Relaxed point defects in SiCu2Se2S (Cmc21)

Each is one defect in a periodic cell, named by the atoms that it adds and removes. Nearby atoms may have rearranged, and its site needn't be the most stable one. Unless it was free, the lattice is the bulk crystal's, which may come from another functional.

Cu in place of one Si atom (Cu25S12Se24Si11, charge -3), loosely relaxed in r2SCAN+rVV10:
72
Lattice="11.3704 0 0 0 0 12.4083 5.6852 -9.8169 6.2041" pbc="T T T"
S 5.69 -2.268 2.133
Se 1.837 -2.117 2.321
Se 9.552 -2.114 2.327
Si 5.698 -4.307 2.983
Cu 3.943 -1.134 3.018
Cu 7.447 -1.129 3.016
Si 11.382 -0.949 3.01
Cu 9.684 -4.394 3.065
Cu 13.088 -4.394 3.062
S 11.361 -7.513 5.226
S 5.684 -4.27 5.264
S 11.365 -0.996 5.292
Se 7.563 -7.683 5.432
Se 15.174 -7.679 5.435
Se 9.502 -4.397 5.433
Se 13.232 -4.395 5.431
Se 3.817 -1.151 5.404
Se 7.543 -1.152 5.404
Si 11.367 -5.474 6.044
Cu 9.592 -8.591 6.136
Cu 13.131 -8.578 6.112
Cu 3.955 -5.452 6.124
Cu 7.397 -5.462 6.129
Si 5.679 -2.226 6.051
Cu 5.683 -8.883 6.217
Cu 1.708 -2.133 6.174
Cu 9.639 -2.134 6.175
S 11.378 -5.557 8.326
S 5.693 -2.283 8.326
S 5.7 -8.817 8.453
Se 9.501 -8.649 8.529
Se 13.262 -8.647 8.513
Se 3.844 -5.417 8.523
Se 7.546 -5.409 8.524
Se 1.884 -2.136 8.522
Se 9.508 -2.134 8.524
Si 11.384 -7.618 9.152
Cu 9.65 -4.422 9.248
Cu 13.118 -4.426 9.247
Si 5.693 -4.333 9.166
Cu 15.357 -7.696 9.347
Cu 3.987 -1.13 9.278
Cu 7.411 -1.125 9.269
Si 11.382 -1.117 9.294
Cu 7.41 -7.685 9.352
S 11.362 -7.556 11.441
S 11.374 -1.077 11.401
S 5.678 -4.262 11.452
Se 13.237 -4.463 11.623
Se 9.502 -4.447 11.627
Se 7.545 -1.109 11.649
Se 7.538 -7.692 11.712
Se 15.192 -7.705 11.707
Se 3.822 -1.117 11.655
Si 11.365 -5.515 12.269
Cu 1.73 -2.163 12.336
Si 5.685 -2.2 12.257
Cu 9.63 -2.137 12.342
Si 5.682 -8.797 12.373
Cu 9.651 -8.697 12.373
Cu 13.063 -8.699 12.371
Cu 3.968 -5.402 12.389
Cu 7.39 -5.384 12.379
S 11.38 -5.559 14.538
S 5.703 -8.859 14.607
Se 9.517 -8.659 14.736
Se 13.255 -8.651 14.733
Se 3.838 -5.377 14.75
Se 7.56 -5.369 14.741
Si 11.384 -7.604 15.384
Cu 7.406 -7.665 15.525
Cu 15.375 -7.674 15.53

Cu in place of one Si atom (Cu25S12Se24Si11, charge -2, atomic moments summing to 0.8 μB), relaxed in r2SCAN+rVV10:
72
Lattice="11.3704 0 0 0 0 12.4083 5.6852 -9.8169 6.2041" pbc="T T T"
S 5.684 -2.265 2.13
Se 1.84 -2.115 2.333
Se 9.541 -2.118 2.339
Si 5.697 -4.306 2.979
Cu 3.946 -1.128 3.025
Cu 7.437 -1.134 3.024
Si 11.376 -0.968 3.018
Cu 9.682 -4.401 3.061
Cu 13.089 -4.395 3.06
S 11.374 -7.532 5.249
S 5.692 -4.257 5.262
S 11.369 -1.004 5.29
Se 7.51 -7.657 5.41
Se 15.246 -7.655 5.415
Se 9.51 -4.41 5.429
Se 13.237 -4.415 5.428
Se 3.813 -1.151 5.409
Se 7.548 -1.148 5.409
Cu 9.563 -8.573 6.126
Cu 13.185 -8.568 6.112
Si 11.37 -5.482 6.067
Cu 3.953 -5.433 6.135
Cu 7.413 -5.442 6.132
Si 5.681 -2.213 6.055
Cu 5.7 -8.924 6.215
Cu 1.712 -2.148 6.173
Cu 9.637 -2.139 6.169
S 11.376 -5.556 8.338
S 5.691 -2.274 8.329
S 5.692 -8.823 8.466
Se 13.261 -8.651 8.519
Se 9.497 -8.645 8.524
Se 3.843 -5.407 8.532
Se 7.546 -5.398 8.528
Se 1.886 -2.135 8.522
Se 9.501 -2.133 8.518
Si 11.382 -7.614 9.159
Cu 9.649 -4.415 9.25
Cu 13.117 -4.42 9.248
Si 5.694 -4.322 9.169
Cu 7.408 -7.672 9.338
Cu 15.352 -7.682 9.348
Cu 3.983 -1.13 9.277
Cu 7.411 -1.126 9.267
Si 11.378 -1.126 9.275
S 11.365 -7.558 11.444
S 11.359 -1.118 11.396
S 5.679 -4.245 11.452
Se 9.495 -4.459 11.625
Se 13.237 -4.46 11.621
Se 7.549 -1.111 11.646
Se 7.537 -7.688 11.701
Se 15.193 -7.698 11.707
Se 3.808 -1.112 11.653
Si 11.366 -5.513 12.269
Si 5.679 -2.185 12.263
Si 5.684 -8.793 12.353
Cu 9.643 -8.694 12.367
Cu 13.072 -8.694 12.374
Cu 3.973 -5.396 12.385
Cu 7.377 -5.386 12.381
Cu 1.723 -2.171 12.356
Cu 9.613 -2.161 12.362
S 11.381 -5.562 14.541
S 5.704 -8.867 14.592
Se 9.518 -8.661 14.734
Se 13.257 -8.653 14.74
Se 3.836 -5.375 14.748
Se 7.558 -5.372 14.743
Si 11.384 -7.603 15.383
Cu 7.421 -7.684 15.503
Cu 15.374 -7.684 15.508

Si in place of one S atom (Cu24S11Se24Si13, charge -2), relaxed in r2SCAN+rVV10:
72
Lattice="11.3704 0 0 0 0 12.4083 5.6852 -9.8169 6.2041" pbc="T T T"
S 5.695 -2.251 2.146
Se 1.843 -2.213 2.355
Se 9.549 -2.218 2.356
Si 11.377 -0.96 2.934
Si 5.691 -4.296 2.987
Cu 3.913 -1.15 3.018
Cu 7.49 -1.15 3.013
Cu 9.69 -4.47 3.09
Cu 13.069 -4.465 3.083
Se 7.514 -7.684 5.345
Se 15.208 -7.678 5.35
S 11.362 -7.577 5.272
S 5.684 -4.266 5.268
S 11.365 -1.005 5.267
Se 3.802 -1.171 5.412
Se 7.556 -1.169 5.408
Se 9.5 -4.45 5.455
Se 13.233 -4.452 5.45
Si 11.366 -5.525 6.088
Si 5.68 -2.211 6.06
Si 5.674 -8.752 6.215
Cu 9.561 -8.64 6.17
Cu 13.151 -8.64 6.172
Cu 7.383 -5.453 6.184
Cu 3.973 -5.443 6.194
Cu 1.695 -2.163 6.175
Cu 9.65 -2.159 6.181
S 11.377 -5.602 8.339
S 5.69 -2.248 8.333
Si 5.689 -8.643 8.481
Se 1.864 -2.112 8.54
Se 9.517 -2.122 8.547
Se 9.443 -8.656 8.551
Se 13.311 -8.655 8.551
Se 3.804 -5.32 8.562
Se 7.571 -5.325 8.552
Si 11.377 -7.688 9.133
Si 5.692 -4.29 9.179
Si 11.375 -1.045 9.212
Cu 15.296 -7.594 9.35
Cu 9.705 -4.407 9.266
Cu 13.044 -4.391 9.271
Cu 3.973 -1.137 9.291
Cu 7.416 -1.13 9.281
Cu 7.455 -7.602 9.354
S 11.362 -7.567 11.43
S 11.365 -0.976 11.432
S 5.682 -4.249 11.458
Se 9.512 -4.437 11.632
Se 13.219 -4.437 11.635
Se 7.563 -7.669 11.717
Se 15.169 -7.676 11.714
Se 3.804 -1.147 11.66
Se 7.557 -1.144 11.653
Si 5.682 -8.787 12.262
Si 11.364 -5.536 12.268
Si 5.681 -2.2 12.285
Cu 9.657 -8.716 12.368
Cu 13.063 -8.714 12.36
Cu 3.959 -5.377 12.378
Cu 7.396 -5.368 12.378
Cu 9.674 -2.151 12.398
Cu 1.672 -2.149 12.396
S 5.697 -8.843 14.531
S 11.375 -5.607 14.548
Se 9.514 -8.68 14.742
Se 13.248 -8.673 14.734
Se 3.837 -5.368 14.745
Se 7.549 -5.36 14.743
Cu 7.396 -7.66 15.416
Cu 15.373 -7.67 15.418
Si 11.38 -7.631 15.401

Si in place of one S atom (Cu24S11Se24Si13, charge -1, atomic moments summing to 0.6 μB), relaxed in r2SCAN+rVV10:
72
Lattice="11.3704 0 0 0 0 12.4083 5.6852 -9.8169 6.2041" pbc="T T T"
S 5.68 -2.261 2.145
Se 1.843 -2.177 2.346
Se 9.527 -2.19 2.357
Si 5.692 -4.304 2.984
Cu 3.919 -1.152 3.03
Cu 7.451 -1.153 3.024
Si 11.367 -0.999 2.978
Cu 9.693 -4.455 3.079
Cu 13.078 -4.442 3.07
S 11.364 -7.571 5.265
S 5.683 -4.267 5.259
S 11.364 -1.029 5.292
Se 7.527 -7.694 5.367
Se 15.205 -7.684 5.378
Se 9.502 -4.448 5.443
Se 13.228 -4.449 5.436
Se 3.805 -1.172 5.417
Se 7.553 -1.169 5.413
Si 11.365 -5.521 6.077
Si 5.68 -2.216 6.066
Si 5.682 -8.772 6.166
Cu 9.58 -8.655 6.162
Cu 13.138 -8.658 6.153
Cu 3.962 -5.427 6.167
Cu 7.389 -5.443 6.158
Cu 1.707 -2.173 6.181
Cu 9.639 -2.167 6.188
S 11.381 -5.587 8.343
S 5.689 -2.245 8.34
Si 5.693 -8.657 8.47
Se 9.474 -8.661 8.543
Se 13.281 -8.664 8.537
Se 3.809 -5.304 8.535
Se 7.573 -5.296 8.527
Se 1.872 -2.112 8.542
Se 9.514 -2.123 8.55
Si 11.379 -7.639 9.169
Si 5.691 -4.278 9.188
Si 11.377 -1.056 9.207
Cu 15.288 -7.552 9.342
Cu 7.471 -7.544 9.333
Cu 9.714 -4.399 9.276
Cu 13.051 -4.384 9.28
Cu 3.975 -1.131 9.29
Cu 7.416 -1.132 9.284
S 11.366 -7.564 11.448
S 11.363 -0.997 11.43
S 5.683 -4.258 11.459
Se 9.508 -4.446 11.636
Se 13.227 -4.442 11.639
Se 7.548 -7.688 11.703
Se 15.181 -7.692 11.707
Se 3.807 -1.153 11.658
Se 7.557 -1.155 11.653
Si 5.68 -8.807 12.286
Si 11.367 -5.524 12.281
Si 5.681 -2.208 12.285
Cu 9.65 -8.713 12.365
Cu 13.07 -8.715 12.369
Cu 3.964 -5.392 12.381
Cu 7.394 -5.387 12.378
Cu 1.679 -2.158 12.388
Cu 9.668 -2.16 12.396
S 5.694 -8.842 14.544
S 11.38 -5.601 14.55
Se 9.509 -8.676 14.736
Se 13.25 -8.674 14.74
Se 3.834 -5.373 14.746
Se 7.55 -5.369 14.743
Cu 7.399 -7.661 15.43
Cu 15.368 -7.665 15.44
Si 11.378 -7.632 15.396

Si in place of one Se atom (Cu24S12Se23Si13, charge -2), loosely relaxed in r2SCAN+rVV10:
72
Lattice="11.3704 0 0 0 0 12.4083 5.6852 -9.8169 6.2041" pbc="T T T"
S 5.668 -2.274 2.13
Se 9.493 -2.18 2.34
Se 1.881 -2.125 2.331
Si 5.699 -4.319 2.989
Si 11.358 -1.11 2.994
Cu 9.67 -4.459 3.077
Cu 13.111 -4.416 3.055
Cu 3.985 -1.086 3.073
Cu 7.403 -1.147 3.059
S 11.334 -0.959 5.174
S 11.361 -7.533 5.263
S 5.689 -4.302 5.279
Se 7.525 -7.705 5.449
Se 13.222 -4.399 5.434
Se 7.555 -1.202 5.432
Se 15.162 -7.683 5.459
Se 9.5 -4.443 5.451
Se 3.834 -1.135 5.456
Si 5.653 -8.784 6.078
Si 11.374 -5.496 6.094
Si 5.674 -2.249 6.073
Cu 1.668 -2.094 6.145
Cu 13.064 -8.709 6.151
Cu 9.639 -8.646 6.227
Cu 3.935 -5.389 6.177
Cu 7.402 -5.428 6.218
Cu 9.682 -2.146 6.179
S 5.609 -8.892 8.31
S 5.679 -2.292 8.349
S 11.389 -5.562 8.361
Se 13.217 -8.682 8.52
Se 3.815 -5.377 8.548
Se 1.831 -2.113 8.532
Se 9.447 -8.605 8.587
Se 7.518 -5.473 8.585
Se 9.523 -2.158 8.554
Si 11.357 -7.615 9.186
Si 5.692 -4.329 9.197
Cu 7.427 -1.152 9.233
Cu 3.943 -1.132 9.243
Si 11.352 -0.977 9.207
Cu 15.308 -7.674 9.269
Cu 9.636 -4.45 9.269
Cu 13.084 -4.381 9.293
Cu 7.072 -7.758 9.618
S 11.506 -7.527 11.452
S 5.67 -4.238 11.476
S 11.355 -1.007 11.483
Se 15.196 -7.699 11.629
Se 9.532 -4.401 11.647
Se 7.54 -1.165 11.618
Se 3.806 -1.094 11.629
Se 13.26 -4.398 11.661
Si 5.956 -8.529 11.774
Si 7.871 -7.519 11.752
Cu 9.717 -8.651 12.331
Si 11.389 -5.48 12.27
Si 5.653 -2.194 12.266
Cu 13.149 -8.753 12.396
Cu 3.977 -5.437 12.382
Cu 7.324 -5.433 12.376
Cu 1.724 -2.122 12.378
Cu 9.639 -2.142 12.395
S 11.393 -5.575 14.548
S 5.672 -8.878 14.57
Se 9.511 -8.655 14.729
Se 13.268 -8.664 14.762
Se 3.844 -5.411 14.763
Se 7.546 -5.389 14.755
Si 11.379 -7.628 15.383
Cu 7.353 -7.71 15.481
Cu 15.401 -7.709 15.511

Si in place of one Se atom (Cu24S12Se23Si13, charge -1, atomic moments summing to 0.6 μB), relaxed in r2SCAN+rVV10:
72
Lattice="11.3704 0 0 0 0 12.4083 5.6852 -9.8169 6.2041" pbc="T T T"
S 5.675 -2.282 2.144
Se 9.488 -2.176 2.341
Se 1.881 -2.134 2.326
Si 5.68 -4.333 2.975
Si 11.362 -1.111 2.973
Cu 9.66 -4.457 3.074
Cu 13.104 -4.418 3.059
Cu 3.984 -1.095 3.066
Cu 7.401 -1.137 3.063
S 11.355 -0.962 5.172
S 11.355 -7.542 5.265
S 5.676 -4.265 5.256
Se 7.529 -7.704 5.447
Se 9.49 -4.436 5.446
Se 13.219 -4.41 5.433
Se 7.556 -1.166 5.434
Se 3.813 -1.123 5.447
Se 15.16 -7.685 5.463
Si 5.654 -8.78 6.073
Si 11.364 -5.498 6.084
Si 5.676 -2.215 6.074
Cu 9.623 -8.658 6.232
Cu 13.063 -8.707 6.156
Cu 3.945 -5.39 6.171
Cu 7.373 -5.425 6.197
Cu 1.665 -2.119 6.156
Cu 9.682 -2.136 6.171
S 5.62 -8.888 8.313
S 11.383 -5.562 8.35
S 5.678 -2.287 8.35
Se 13.212 -8.679 8.524
Se 3.815 -5.376 8.541
Se 9.513 -2.153 8.545
Se 1.832 -2.116 8.538
Se 9.433 -8.613 8.599
Se 7.52 -5.468 8.568
Si 11.35 -7.612 9.175
Cu 9.634 -4.441 9.241
Si 5.691 -4.329 9.184
Cu 7.423 -1.149 9.237
Si 11.348 -0.987 9.202
Cu 15.313 -7.673 9.264
Cu 13.082 -4.39 9.283
Cu 3.943 -1.149 9.271
Cu 7.091 -7.709 9.615
S 11.473 -7.526 11.45
S 5.706 -4.263 11.472
S 11.359 -1.005 11.479
Se 15.201 -7.688 11.625
Se 9.573 -4.385 11.613
Se 7.546 -1.164 11.619
Se 13.27 -4.412 11.65
Se 3.814 -1.129 11.651
Si 5.911 -8.585 11.813
Si 7.851 -7.545 11.752
Si 11.41 -5.489 12.279
Si 5.674 -2.209 12.278
Cu 9.731 -8.659 12.4
Cu 13.137 -8.712 12.402
Cu 3.991 -5.427 12.382
Cu 7.491 -5.356 12.373
Cu 1.712 -2.143 12.376
Cu 9.635 -2.131 12.398
S 11.384 -5.568 14.547
S 5.656 -8.881 14.563
Se 9.5 -8.667 14.775
Se 13.257 -8.66 14.768
Se 3.83 -5.424 14.755
Se 7.542 -5.415 14.75
Si 11.375 -7.617 15.392
Cu 7.338 -7.724 15.485
Cu 15.39 -7.718 15.517

Si in place of one Cu atom (Cu23S12Se24Si13, charge +3), loosely relaxed in r2SCAN+rVV10:
72
Lattice="11.3704 0 0 0 0 12.4083 5.6852 -9.8169 6.2041" pbc="T T T"
S 5.679 -2.271 2.163
Se 1.875 -2.132 2.327
Se 9.51 -2.033 2.342
Si 5.683 -4.328 2.98
Cu 9.645 -4.348 3.045
Cu 13.101 -4.417 3.061
Cu 3.937 -1.177 3.099
Cu 7.384 -1.123 3.095
Si 11.408 -1.117 3.066
S 11.347 -7.532 5.247
Se 7.556 -7.674 5.344
S 5.692 -4.28 5.257
S 11.391 -1.055 5.313
Se 9.489 -4.399 5.424
Se 13.236 -4.432 5.423
Se 15.155 -7.696 5.455
Se 3.81 -1.179 5.455
Se 7.554 -1.139 5.453
Si 5.688 -8.733 5.932
Si 11.359 -5.48 6.04
Cu 9.588 -8.674 6.115
Cu 7.432 -5.442 6.13
Si 5.698 -2.233 6.063
Cu 13.036 -8.693 6.175
Cu 3.958 -5.409 6.16
Cu 1.731 -2.19 6.218
Cu 9.628 -2.14 6.206
S 11.365 -5.515 8.33
S 5.745 -2.333 8.347
S 5.768 -8.785 8.409
Se 9.495 -8.664 8.523
Se 13.196 -8.66 8.544
Se 3.793 -5.425 8.529
Se 7.552 -5.434 8.53
Se 1.918 -2.128 8.567
Se 9.492 -2.111 8.562
Si 11.43 -7.481 9.248
Si 5.577 -4.317 9.247
Si 11.403 -1.095 9.17
Cu 15.371 -7.699 9.28
Si 7.523 -7.641 9.28
Cu 9.688 -4.383 9.288
Cu 13.078 -4.405 9.289
Cu 4.058 -1.159 9.302
Cu 7.383 -1.097 9.287
S 11.372 -0.988 11.447
S 11.355 -7.515 11.475
S 5.664 -4.277 11.476
Se 7.547 -7.698 11.609
Se 15.149 -7.696 11.638
Se 9.506 -4.391 11.645
Se 13.243 -4.426 11.651
Se 3.806 -1.153 11.667
Se 7.545 -1.147 11.651
Si 5.566 -8.841 12.29
Si 11.368 -5.461 12.313
Si 5.683 -2.2 12.304
Cu 9.681 -8.722 12.37
Cu 13.041 -8.685 12.396
Cu 3.954 -5.417 12.41
Cu 7.424 -5.375 12.356
Cu 1.692 -2.147 12.368
Cu 9.646 -2.107 12.383
S 5.692 -8.846 14.518
S 11.356 -5.536 14.564
Se 9.516 -8.703 14.727
Se 7.567 -5.362 14.718
Se 13.244 -8.645 14.754
Se 3.825 -5.409 14.767
Cu 7.425 -7.664 15.364
Si 11.365 -7.59 15.376
Cu 15.367 -7.694 15.489

Si in place of one Cu atom (Cu23S12Se24Si13, charge +2, atomic moments summing to 0.7 μB), relaxed in r2SCAN+rVV10:
72
Lattice="11.3704 0 0 0 0 12.4083 5.6852 -9.8169 6.2041" pbc="T T T"
S 5.661 -2.255 2.162
Se 9.459 -2.196 2.344
Se 1.851 -2.121 2.309
Si 11.324 -1.132 2.941
Si 5.677 -4.311 2.992
Cu 9.658 -4.459 3.098
Cu 13.097 -4.402 3.065
Cu 3.917 -1.129 3.078
Cu 7.398 -1.132 3.069
S 11.384 -1.008 5.227
S 11.329 -7.548 5.263
S 5.694 -4.274 5.27
Se 7.486 -7.716 5.422
Se 15.13 -7.679 5.381
Se 13.238 -4.427 5.427
Se 3.819 -1.166 5.445
Se 7.561 -1.141 5.431
Se 9.486 -4.433 5.46
Si 5.594 -8.799 5.984
Si 11.372 -5.496 6.053
Si 5.702 -2.222 6.062
Cu 9.555 -8.653 6.181
Cu 13.058 -8.679 6.15
Cu 7.407 -5.465 6.186
Cu 3.961 -5.412 6.162
Cu 1.698 -2.158 6.173
Cu 9.658 -2.139 6.154
S 5.477 -8.952 8.214
S 11.408 -5.526 8.336
S 5.728 -2.303 8.347
Se 13.198 -8.672 8.525
Se 3.842 -5.418 8.533
Se 1.911 -2.12 8.531
Se 9.509 -2.107 8.517
Se 9.5 -8.603 8.582
Se 7.622 -5.33 8.573
Si 11.437 -7.507 9.244
Si 5.637 -4.297 9.238
Si 11.4 -1.082 9.151
Cu 15.319 -7.699 9.266
Cu 13.119 -4.397 9.274
Cu 9.769 -4.347 9.306
Cu 4.031 -1.155 9.307
Cu 7.406 -1.113 9.278
Si 7.467 -7.582 9.374
S 11.344 -1.022 11.412
S 11.407 -7.527 11.481
S 5.671 -4.249 11.48
Se 15.213 -7.678 11.623
Se 13.248 -4.414 11.639
Se 7.55 -1.147 11.645
Se 7.638 -7.659 11.748
Se 9.519 -4.424 11.652
Se 3.803 -1.127 11.67
Si 5.649 -8.811 12.275
Si 11.391 -5.477 12.311
Si 5.675 -2.181 12.305
Cu 9.762 -8.738 12.429
Cu 13.111 -8.687 12.385
Cu 3.958 -5.399 12.39
Cu 7.406 -5.333 12.403
Cu 1.69 -2.136 12.351
Cu 9.631 -2.144 12.384
S 5.707 -8.836 14.517
S 11.38 -5.553 14.563
Se 13.252 -8.658 14.747
Se 3.823 -5.379 14.748
Se 9.517 -8.686 14.777
Se 7.543 -5.38 14.757
Cu 7.408 -7.672 15.45
Cu 15.374 -7.67 15.427
Si 11.383 -7.598 15.393

One interstitial Cu atom (Cu49S24Se48Si24, charge +1), relaxed in r2SCAN+rVV10:
145
Lattice="0 -13.0892 6.2041 11.3704 6.5446 6.2041 -11.3704 6.5446 6.2041" pbc="T T T"
S 0.025 0.986 2.144
Si 0.004 -1.053 2.984
Cu -1.558 2.212 3.122
Cu 1.727 2.158 3.071
S 5.684 2.241 5.234
S 0 -7.53 5.252
S 0.003 -0.989 5.251
S -5.687 2.299 5.287
Se -1.867 -4.415 5.448
Se 1.871 -4.425 5.445
Se -3.824 -1.153 5.422
Se 3.812 -1.162 5.44
Se 1.869 2.123 5.444
Se -3.812 5.396 5.447
Se 3.82 5.375 5.441
Se 7.552 5.377 5.439
Se -1.862 2.124 5.455
Se -7.56 5.398 5.452
Si 0.005 -12.04 6.082
Si 0.001 -5.484 6.079
Si -5.686 -2.224 6.079
Si 5.684 -2.223 6.073
Si 0.007 1.05 6.09
Si 5.687 4.273 6.06
Si -5.686 4.354 6.107
Cu -1.708 -8.678 6.173
Cu 1.707 -8.677 6.178
Cu -3.966 -5.416 6.185
Cu 3.975 -5.42 6.169
Cu -1.718 -2.124 6.169
Cu 1.705 -2.142 6.174
Cu -7.399 1.119 6.172
Cu -3.975 1.128 6.173
Cu 3.966 1.11 6.174
Cu 7.4 1.115 6.176
Cu -9.666 4.412 6.187
Cu -1.707 4.416 6.184
Cu 1.699 4.403 6.18
Cu 9.67 4.401 6.176
Cu 5.684 6.537 7.546
S -5.686 -2.266 8.346
S 5.683 -2.278 8.347
S 5.704 4.191 8.323
S -0.028 7.531 8.346
S -0.004 -5.539 8.354
S 0.007 1.007 8.356
S -5.683 4.277 8.366
Se -1.863 -8.643 8.541
Se 1.872 -8.65 8.549
Se 3.811 -5.383 8.541
Se -1.872 -2.099 8.54
Se 1.858 -2.116 8.544
Se 3.807 1.134 8.548
Se -7.555 1.16 8.541
Se -3.817 1.162 8.541
Se 9.493 4.446 8.542
Se 1.887 4.455 8.546
Se -7.555 7.699 8.534
Se -3.812 7.704 8.534
Se -3.81 -5.368 8.552
Se 7.567 1.129 8.55
Se -9.503 4.421 8.556
Se -1.862 4.42 8.553
Se 3.783 7.799 8.606
Se 7.586 7.808 8.6
Si 0.008 -7.576 9.184
Si -5.685 -4.311 9.182
Si 5.681 -4.317 9.163
Si -0.003 -1.039 9.183
Si 5.688 2.133 9.228
Si -5.686 2.225 9.184
Cu 4.039 5.44 9.243
Si 0.001 5.492 9.187
Cu 7.376 5.457 9.244
Si -5.684 8.758 9.166
Si 5.684 8.873 9.245
Cu 3.975 -7.659 9.272
Cu -3.961 -7.643 9.283
Cu -1.704 -4.38 9.281
Cu 1.708 -4.39 9.276
Cu 3.967 -1.151 9.279
Cu 7.403 -1.155 9.277
Cu -7.392 -1.123 9.279
Cu -3.978 -1.117 9.276
Cu -9.666 2.139 9.284
Cu -1.707 2.137 9.287
Cu 1.716 2.168 9.277
Cu 9.658 2.161 9.286
Cu -7.396 5.421 9.282
Cu -3.969 5.426 9.28
Cu -1.718 8.708 9.28
Cu 1.557 8.753 9.325
S 5.673 -4.24 11.438
S 0 -7.533 11.454
S -5.685 -4.259 11.454
S 0.002 -0.986 11.456
S -5.686 2.277 11.454
S 5.687 2.26 11.481
S -0.004 5.555 11.455
Se -9.512 -4.414 11.643
Se -1.862 -4.413 11.645
Se 1.858 -4.415 11.646
Se -7.556 -1.155 11.645
Se -3.817 -1.151 11.644
Se 3.811 -1.145 11.644
Se 7.557 -1.149 11.644
Se 1.867 2.126 11.647
Se -3.813 5.381 11.646
Se 3.821 5.384 11.623
Se -1.871 8.667 11.65
Se 9.503 -4.421 11.65
Se -1.872 2.119 11.65
Se 1.865 8.667 11.659
Si -0.01 -5.494 12.285
Si -5.686 -2.214 12.28
Si 5.683 -2.196 12.276
Si -0.002 1.059 12.283
Si -0.007 7.595 12.294
Cu -7.401 -5.401 12.368
Cu -3.974 -5.406 12.368
Cu 3.924 -5.406 12.381
Cu 7.415 -5.402 12.374
Cu -1.712 -2.127 12.379
Cu 1.708 -2.131 12.382
Cu -3.979 1.129 12.376
Cu 3.964 1.131 12.388
Cu -1.706 4.399 12.379
Cu 1.707 4.412 12.373
S -5.686 -2.279 14.558
S 5.684 -2.218 14.564
S 0.006 1.007 14.558
S -0.011 7.549 14.56
Se -3.814 1.169 14.748
Se -1.858 4.423 14.749
Se 1.871 4.448 14.742
Se -1.871 -2.102 14.751
Se 1.864 -2.1 14.751
Se 3.81 1.175 14.756
Si -0.006 -1.029 15.389
Si 0.001 5.503 15.389
Cu -3.974 -1.108 15.471
Cu 3.966 -1.103 15.497
Cu -1.705 2.147 15.488
Cu 1.708 2.172 15.48
S 0.002 -0.989 17.659
